Relaxed structures: amorphous C90B5N5 at 2.846 g/cm³

A learned potential made each cell by melting and quenching, and DFT then relaxed it at 0 K.

A cell of the glass, at a fixed density (5 B, 90 C and 5 N atoms), relaxed in r2SCAN+rVV10:
100
Lattice="8.8922 0 0 0 8.8922 0 0 0 8.8922" pbc="T T T"
C 0.695 2.679 0.118
C 8.373 5.139 0.275
C 8.205 2.647 0.424
C 1.482 0.628 0.505
C 7.274 1.583 0.538
C 7.578 6.356 0.662
C 0.924 5.199 0.789
C 2.942 3.983 0.881
C 8.206 8.086 0.887
N 7.862 3.9 1.026
C 0.764 8.435 0.955
C 1.481 3.637 1.053
B 4.853 6.25 1.193
B 2.804 0.894 1.263
C 5.531 7.665 1.389
C 3.921 1.943 1.505
C 4.051 3.371 1.488
C 5.016 1.156 1.645
C 6.377 1.623 1.777
N 5.67 5.188 1.833
N 3.348 8.597 1.805
C 5.312 3.896 1.992
C 7.057 5.972 2.03
C 4.724 8.711 2.103
B 0.904 5.992 2.25
C 1.2 7.711 2.181
C 8.416 3.977 2.404
C 7.719 8.246 2.379
C 0.99 3.273 2.528
C 6.546 7.275 2.465
C 6.151 2.852 2.711
C 2.593 7.907 2.746
C 7.203 0.755 2.832
C 8.283 5.428 2.82
C 0.672 1.829 2.946
C 8.221 1.76 3.137
C 0.116 7.915 3.087
C 7.536 3.12 3.211
C 2.176 5.739 3.214
C 3.213 6.642 3.219
C 1.885 1.262 3.533
C 2.017 3.46 3.585
C 5.116 8.651 3.677
C 5.767 7.243 3.79
C 4.498 6.411 3.914
C 6.213 0.729 4.005
N 2.627 2.287 3.986
C 2.436 4.643 4.009
C 2.496 8.831 3.989
C 5.565 2.187 4.163
B 7.774 5.384 4.324
C 3.921 0.212 4.46
C 7.279 3.854 4.542
C 0.266 8.024 4.453
B 4.024 1.813 4.564
C 6.948 6.829 4.83
C 4.437 5.558 4.996
C 1.445 8.495 4.983
C 3.295 4.741 5.126
C 7.099 0.376 5.182
N 8.453 4.274 5.162
C 7.94 7.962 5.249
C 6.458 2.9 5.344
C 7.436 1.792 5.746
C 4.065 0.783 5.836
C 0.378 3.364 5.758
C 8.788 2.12 6.127
C 5.332 5.59 6.092
C 6.499 6.268 6.063
C 2.833 4.234 6.292
C 1.527 8.865 6.432
C 1.417 4.033 6.48
C 6.79 0.734 6.555
C 5.778 3.316 6.718
C 8.357 7.652 6.799
C 2.962 0.465 6.876
C 5.338 0.884 6.912
C 0.418 1.054 7.043
C 0.996 7.595 7.06
C 5.036 2.291 7.248
C 5.125 4.64 7.208
C 7.489 6.395 7.19
C 7.944 0.156 7.424
C 0.823 4.836 7.386
C 3.672 4.169 7.49
C 2.685 1.752 7.63
C 3.725 2.664 7.66
C 8.344 5.161 7.68
C 1.855 6.848 7.845
C 3.722 8.384 7.766
C 5.029 8.757 7.955
C 1.297 1.607 8.217
C 3.201 7.201 8.17
C 5.38 5.728 8.31
C 1.679 5.494 8.414
C 6.575 6.639 8.415
C 3.07 4.936 8.67
C 6.062 8.124 8.827
C 7.405 0.103 8.868
C 3.965 6.121 8.851

A cell of the glass, at a fixed density (5 B, 90 C and 5 N atoms), relaxed in r2SCAN+rVV10:
100
Lattice="8.8922 0 0 0 8.8922 0 0 0 8.8922" pbc="T T T"
C 2.753 2.813 0.11
C 7.081 4.412 0.128
C 3.58 5.24 0.302
C 2.752 1.304 0.503
C 2.087 5.614 0.572
C 0.739 8.35 0.562
C 4.041 8.142 0.72
B 4.994 5.67 0.915
B 7.553 5.772 0.878
C 1.832 7.104 0.897
C 3.342 3.818 0.999
C 7.549 0.668 1.138
C 5.394 1.95 1.233
C 4.954 7.281 1.327
C 8.866 0.369 1.523
C 3.528 0.452 1.514
C 2.165 4.549 1.611
C 6.799 1.748 1.671
C 4.553 3.381 1.876
N 5.338 4.675 2.157
C 4.581 1.159 2.282
C 0.551 1.327 2.298
N 7.21 6.059 2.251
C 2.163 7.251 2.335
C 5.62 7.775 2.557
C 2.627 8.694 2.612
C 7.321 2.413 2.803
C 8.722 2.396 2.835
C 6.468 5.004 2.814
C 2.003 4.705 2.918
C 1.751 0.989 3.002
C 4.155 2.424 3.017
C 6.841 7.262 2.992
C 2.18 6.155 3.218
C 4.991 0.011 3.344
C 2.757 2.167 3.515
C 3.482 8.691 3.834
C 0.498 3.056 3.943
C 1.991 3.456 3.9
C 7.704 7.829 4.04
C 6.591 3.02 4.071
C 7.006 4.466 4.123
C 4.962 2.794 4.254
C 7.194 0.237 4.531
C 5.843 0.541 4.46
C 1.48 0.723 4.539
C 2.946 1.056 4.605
C 8.622 4.252 4.55
C 2.841 6.225 4.567
C 4.158 5.495 4.662
B 0.185 7.169 4.655
C 2.914 7.703 4.871
C 0.496 1.779 4.969
C 4.263 3.985 5.074
C 1.401 8.186 5.105
C 0.483 5.556 5.23
C 5.19 6.169 5.18
C 5.097 1.621 5.31
C 7.975 1.214 5.388
B 2.612 3.894 5.356
C 7.225 2.553 5.514
C 6.294 5.173 5.456
C 2.038 5.397 5.608
C 3.724 0.979 5.861
C 8.417 3.617 5.917
C 5.062 7.405 5.977
C 3.669 8.045 6.129
C 0.692 2.564 6.203
C 5.369 4.017 6.184
C 7.338 5.826 6.205
C 5.943 2.477 6.312
B 7.395 7.296 6.417
C 8.512 5.07 6.507
N 2.087 2.973 6.573
N 6.072 7.863 6.623
C 1.319 8.267 6.654
C 8.181 0.716 6.85
C 2.899 1.611 6.967
C 8.687 8.144 7.031
C 2.49 5.801 7.059
C 2.603 7.412 7.241
C 1.638 0.741 7.381
C 0.387 1.67 7.37
C 4.973 4.633 7.465
C 6.063 1.815 7.673
C 3.77 5.222 7.713
C 7.051 0.811 7.788
C 0.062 5.278 7.982
C 1.713 3.502 8.055
C 1.551 5.102 8.122
C 3.643 1.904 8.267
C 0.335 2.918 8.314
C 8.337 3.944 8.496
C 8.502 7.868 8.519
C 5.068 1.844 8.629
C 5.837 4.805 8.642
C 2.814 7.876 8.745
C 1.917 0.252 8.755
N 8.323 6.407 8.762
C 7.335 8.843 8.83

A cell of the glass, at a fixed density (5 B, 90 C and 5 N atoms), relaxed in r2SCAN+rVV10:
100
Lattice="8.8922 0 0 0 8.8922 0 0 0 8.8922" pbc="T T T"
C 0.233 5.024 0.009
C 1.781 4.851 0.117
N 3.014 7.049 0.237
C 4.456 4.521 0.335
C 6.656 7.822 0.293
C 2.764 8.362 0.274
C 5.772 0.034 0.407
C 5.858 4.669 0.663
C 2.057 6.24 0.692
C 6.711 2.084 0.819
C 2.129 3.657 0.844
C 1.568 8.882 0.819
B 4.023 2.266 0.939
C 8.034 2.769 0.906
C 1.536 1.423 1.074
C 3.592 3.776 1.216
C 0.908 6.681 1.305
C 0.584 8.018 1.288
C 8.826 5.574 1.488
C 5.483 1.946 1.728
C 0.359 2.229 1.749
C 7.054 7.387 1.71
C 5.223 0.36 1.789
C 8.195 8.314 1.812
C 6.229 5.159 1.85
C 2.838 1.656 1.994
C 1.303 3.432 2.125
C 7.457 5.971 2.156
C 3.846 0.617 2.532
C 0.419 4.552 2.54
C 5.86 7.954 2.5
C 3.711 3.649 2.722
C 4.874 6.978 2.691
C 8.101 0.28 2.847
C 5.19 5.568 2.801
C 8.709 1.528 2.937
C 4.921 2.677 3.038
C 2.435 2.861 2.982
C 3.536 7.187 3.008
C 3.156 8.474 3.215
C 3.969 4.957 3.403
C 2.985 6.051 3.596
C 4.389 1.402 3.745
C 8.811 4.752 3.778
C 7.798 5.879 3.797
C 5.694 3.479 3.967
C 5.482 4.883 4.114
C 7.697 8.531 4.135
B 6.138 8.106 4.183
C 2.493 0.191 4.273
C 8.777 1.765 4.264
C 5.487 0.618 4.371
C 1.899 6.164 4.422
C 2.264 2.647 4.487
N 0.961 7.272 4.484
C 8.372 7.193 4.562
C 3.211 1.456 4.744
C 6.435 1.39 4.848
C 6.297 2.77 4.927
C 6.584 5.585 4.869
C 1.432 8.554 4.893
C 7.803 0.88 5.055
C 0.839 2.444 5.06
B 0.453 4.161 5.171
C 6.208 6.973 5.422
C 2.332 3.851 5.461
C 1.884 5.177 5.456
C 6.985 3.323 5.935
N 7.714 7.182 5.88
C 7.138 4.76 6.104
C 1.256 0.195 6.211
C 3.63 1.348 6.188
C 0.818 1.583 6.404
C 4.909 6.742 6.367
C 8.175 1.208 6.514
C 8.621 4.647 6.517
C 3.693 7.555 6.525
N 7.726 2.579 6.722
C 3.76 0.087 6.922
C 2.43 3.426 6.9
C 1.8 5.735 6.876
C 2.315 7.106 6.864
C 1.234 7.969 7.016
C 3.483 2.376 7.079
C 4.996 5.574 7.151
B 8.458 7.162 7.16
C 6.325 4.999 7.316
C 8.681 3.382 7.416
C 0.29 5.725 7.409
C 1.176 2.624 7.482
B 7.523 0.445 7.74
C 2.559 4.755 7.704
C 4.017 4.991 8.007
N 7.565 7.971 8.105
C 3.459 0.368 8.257
C 3.359 1.825 8.437
C 6.779 4.497 8.486
C 6.544 1.135 8.72
C 8.154 3.852 8.743
C 1.928 2.33 8.836
